Relaxed structures from a DFT study of atomic Cl adsorbed on Al/Ni-terminated NiAl(110)

They can include metastable forms and reference structures, such as a clean host or a free molecule. Learned potentials proposed many of the starting structures, and made any amorphous part.

A slab (Al32ClNi32), relaxed in rev-vdW-DF2 with the first 32 atoms held:
65
Lattice="9.9787 0 0 -3.3262 9.408 0 0 0 20" pbc="T T F"
Ni 0 0 6
Al 2.495 0 6
Ni 4.989 0 6
Al 7.484 0 6
Al -0.832 2.352 6
Ni 1.663 2.352 6
Al 4.158 2.352 6
Ni 6.652 2.352 6
Ni -1.663 4.704 6
Al 0.832 4.704 6
Ni 3.326 4.704 6
Al 5.821 4.704 6
Al -2.495 7.056 6
Ni 0 7.056 6
Al 2.495 7.056 6
Ni 4.989 7.056 6
Al 0.832 1.176 8.037
Ni 3.326 1.176 8.037
Al 5.821 1.176 8.037
Ni 8.316 1.176 8.037
Ni 0 3.528 8.037
Al 2.495 3.528 8.037
Ni 4.989 3.528 8.037
Al 7.484 3.528 8.037
Al -0.832 5.88 8.037
Ni 1.663 5.88 8.037
Al 4.158 5.88 8.037
Ni 6.653 5.88 8.037
Ni -1.663 8.232 8.037
Al 0.832 8.232 8.037
Ni 3.326 8.232 8.037
Al 5.821 8.232 8.037
Ni 0.013 0.005 10.018
Ni 1.663 2.338 10.018
Al 4.159 2.34 10.04
Ni 6.654 2.347 10.03
Ni -1.658 4.704 10.03
Al 5.837 4.692 10.049
Ni 0.021 7.044 10.041
Al -2.483 7.059 10.04
Al -0.827 9.405 10.046
Ni 1.681 9.392 10.041
Al -0.83 2.351 10.053
Al 0.837 4.695 10.07
Ni 3.334 4.712 10.075
Al 2.508 7.046 10.068
Ni 4.984 7.046 10.075
Al 4.168 9.406 10.07
Ni 3.333 1.177 11.975
Ni 8.341 1.194 11.988
Ni -0.009 3.498 11.988
Ni 4.995 3.486 11.963
Ni 1.625 5.859 12.002
Ni 6.694 5.889 11.963
Ni -1.662 8.226 11.975
Ni 3.333 8.275 12.002
Al 2.489 3.487 12.127
Al 0.785 8.265 12.096
Al 5.858 8.252 12.127
Al 0.843 1.168 12.168
Al 5.835 1.178 12.166
Al 7.486 3.527 12.172
Al 4.267 5.803 12.156
Al -0.829 5.866 12.166
Cl 3.043 6.668 13.924

A slab (Al32ClNi32), relaxed in rev-vdW-DF2 with the first 32 atoms held:
65
Lattice="9.9787 0 0 -3.3262 9.408 0 0 0 20" pbc="T T F"
Ni 0 0 6
Al 2.495 0 6
Ni 4.989 0 6
Al 7.484 0 6
Al -0.832 2.352 6
Ni 1.663 2.352 6
Al 4.158 2.352 6
Ni 6.652 2.352 6
Ni -1.663 4.704 6
Al 0.832 4.704 6
Ni 3.326 4.704 6
Al 5.821 4.704 6
Al -2.495 7.056 6
Ni 0 7.056 6
Al 2.495 7.056 6
Ni 4.989 7.056 6
Al 0.832 1.176 8.037
Ni 3.326 1.176 8.037
Al 5.821 1.176 8.037
Ni 8.316 1.176 8.037
Ni 0 3.528 8.037
Al 2.495 3.528 8.037
Ni 4.989 3.528 8.037
Al 7.484 3.528 8.037
Al -0.832 5.88 8.037
Ni 1.663 5.88 8.037
Al 4.158 5.88 8.037
Ni 6.653 5.88 8.037
Ni -1.663 8.232 8.037
Al 0.832 8.232 8.037
Ni 3.326 8.232 8.037
Al 5.821 8.232 8.037
Al 2.495 0.009 10.044
Ni 5.001 0.016 10.029
Al 7.487 0.011 10.041
Ni 9.969 0.007 10.023
Al 9.137 2.345 10.04
Ni 1.655 2.352 10.019
Ni 6.644 2.358 10.033
Ni 8.305 4.689 10.03
Ni 4.986 7.064 10.019
Al 7.476 7.053 10.044
Al 4.152 2.362 10.053
Al 0.824 4.715 10.074
Ni 3.31 4.716 10.059
Al 5.809 4.706 10.053
Ni -0.008 7.061 10.106
Al 2.482 7.059 10.074
Ni -1.684 8.248 11.931
Ni 3.326 1.184 11.976
Ni 8.312 1.178 11.977
Ni -0.037 3.487 11.954
Ni 4.985 3.531 11.983
Ni 1.704 5.853 12.022
Ni 6.644 5.878 11.976
Ni 3.352 8.28 11.955
Al 2.488 3.502 12.146
Al 4.18 5.896 12.147
Al 0.831 1.172 12.164
Al 5.818 1.188 12.181
Al 7.472 3.527 12.181
Al -0.877 5.867 12.169
Al 5.824 8.234 12.164
Al 0.83 8.28 12.166
Cl 0.587 6.621 14.039
